Relaxed structures: Pm-3m ThTe(111) on P63/mmc Nb2GaC(0001)

1 cell of ThTe(111) on 3 of Nb2GaC(0001), with [1-10] along [1-100]; the film is strained by −0.6% and −0.6% in the plane and +0.7% along its normal. The learned potential PET-MAD placed the film on the substrate, for up to three pairs of terminations. DFT then relaxed up to 6 Å on each side of the interface, with the rest of the substrate held and the rest of the film rigid, and the same atoms of each slab alone.

The interface (6 C, 6 Ga, 12 Nb, 6 Te and 6 Th atoms), relaxed in r2SCAN+rVV10:
36
Lattice="0 5.4146 0 -4.6892 -2.7073 0 0 0 40.32" pbc="T T F"
Ga -4.686 -0.906 7.317
Ga -3.123 1.801 7.317
Ga -1.56 4.508 7.317
Nb -3.128 -1.805 9.419
Nb -1.565 0.902 9.419
Nb -0.002 3.61 9.419
C -3.129 0 10.643
C -0.003 0 10.643
C -1.566 2.707 10.643
Nb -1.566 -0.903 11.869
Nb -3.129 1.805 11.869
Nb -0.003 1.805 11.869
Ga -3.126 -1.805 14.031
Ga -1.563 0.902 14.031
Ga 0 3.61 14.031
Nb -3.119 1.792 16.195
Nb -0.005 1.803 16.195
Nb -1.556 4.515 16.195
C -3.081 -0.018 17.426
C -0.006 0.047 17.427
C -1.603 2.675 17.425
Nb -0.005 3.611 18.523
Nb -3.129 -1.806 18.632
Nb -1.57 0.906 18.722
Th -0.007 3.581 21.053
Te -1.571 0.879 21.921
Th -3.13 3.597 23.143
Te -0.003 3.596 24.29
Th -1.569 0.885 25.31
Te -3.132 3.593 26.485
Th -0.006 3.593 27.604
Te -1.57 0.888 28.722
Th -3.138 3.593 29.838
Te -0.009 3.594 30.849
Th -1.575 0.884 31.995
Te -3.136 3.595 33.127

The strained slab of Pm-3m ThTe(111) alone (6 Te and 6 Th atoms), relaxed in r2SCAN+rVV10:
12
Lattice="0 5.4146 0 -4.6892 -2.7073 0 0 0 25.6" pbc="T T F"
Th -0.025 3.607 6.761
Te -1.595 0.888 7.525
Th -3.157 -1.818 8.752
Te -0.027 3.604 9.905
Th -1.591 0.895 10.957
Te -3.154 -1.812 12.108
Th -0.028 3.602 13.227
Te -1.592 0.897 14.345
Th -3.16 -1.812 15.461
Te -0.031 3.603 16.472
Th -1.597 0.893 17.618
Te -3.158 -1.81 18.75

The interface (6 C, 6 Ga, 12 Nb, 6 Te and 6 Th atoms), relaxed in r2SCAN+rVV10:
36
Lattice="0 5.4146 0 -4.6892 -2.7073 0 0 0 38.4" pbc="T T F"
Ga -4.686 -0.906 6.566
Ga -3.123 1.801 6.566
Ga -1.56 4.508 6.566
Nb -3.128 -1.805 8.668
Nb -1.565 0.902 8.668
Nb -0.002 3.61 8.668
C -3.129 0 9.892
C -0.003 0 9.892
C -1.566 2.707 9.892
Nb -1.566 -0.903 11.118
Nb -3.129 1.805 11.118
Nb -0.003 1.805 11.118
Ga -3.126 -1.805 13.28
Ga -1.563 0.902 13.28
Ga 0 3.61 13.28
Nb -4.686 -0.905 15.442
Nb -3.125 1.803 15.458
Nb -1.562 4.51 15.452
C -3.124 -0.015 16.683
C -0.015 0.006 16.684
C -1.551 2.716 16.681
Nb -3.125 -1.799 17.883
Nb -1.561 0.901 17.879
Nb -0.006 3.61 17.88
Te -0.005 1.808 20.105
Th -1.565 -0.899 20.814
Te -3.126 1.804 22.255
Th -0.003 1.806 23.275
Te -1.564 -0.902 24.424
Th -3.124 1.804 25.504
Te -4.687 -0.904 26.623
Th -1.565 -0.903 27.762
Te -3.127 1.807 28.786
Th -0.003 1.809 29.916
Te -1.565 -0.902 31.253
Th -3.128 1.802 31.877

The strained slab of Pm-3m ThTe(111) alone (6 Te and 6 Th atoms), relaxed in r2SCAN+rVV10:
12
Lattice="0 5.4146 0 -4.6892 -2.7073 0 0 0 25.6" pbc="T T F"
Te -4.671 -0.899 6.854
Th -1.543 4.519 7.95
Te -3.11 1.805 9.116
Th -4.676 -0.907 10.125
Te -1.547 4.513 11.251
Th -3.108 1.808 12.373
Te -4.671 -0.899 13.492
Th -1.549 4.516 14.631
Te -3.11 1.812 15.655
Th -4.676 -0.894 16.785
Te -1.549 4.517 18.121
Th -3.112 1.806 18.745

The interface (6 C, 6 Ga, 12 Nb, 6 Te and 6 Th atoms), relaxed in r2SCAN+rVV10:
36
Lattice="0 5.4146 0 -4.6892 -2.7073 0 0 0 40.32" pbc="T T F"
Nb -4.686 -0.903 7.44
Nb -3.123 1.804 7.44
Nb -1.56 4.512 7.44
C -3.123 -0.001 8.603
C -4.686 2.706 8.603
C -1.56 2.706 8.603
Nb -4.685 0.903 9.814
Nb -1.559 0.903 9.814
Nb -3.122 3.61 9.814
Ga -1.563 -0.902 11.976
Ga -3.126 1.805 11.976
Ga 0 1.805 11.976
Nb -3.135 -1.797 14.124
Nb -4.683 0.907 14.124
Nb -1.562 0.896 14.123
C -1.564 2.71 15.307
C -4.689 -2.706 15.372
C -3.126 0.001 15.373
Nb -3.089 1.829 16.563
Nb -0.038 1.827 16.574
Nb -1.564 4.469 16.565
Ga -3.461 -1.643 18.755
Ga -1.517 0.495 18.779
Ga -4.343 1.138 18.781
Th -1.554 2.701 20.691
Te -3.125 -0.014 22.056
Th -0.003 5.398 23.035
Te -1.565 2.697 24.164
Th -3.13 -0.01 25.25
Te -0.004 5.4 26.39
Th -1.567 2.693 27.509
Te -3.131 -0.013 28.627
Th -0.009 5.4 29.743
Te -1.57 2.694 30.754
Th -3.135 -0.016 31.9
Te -0.008 5.402 33.032
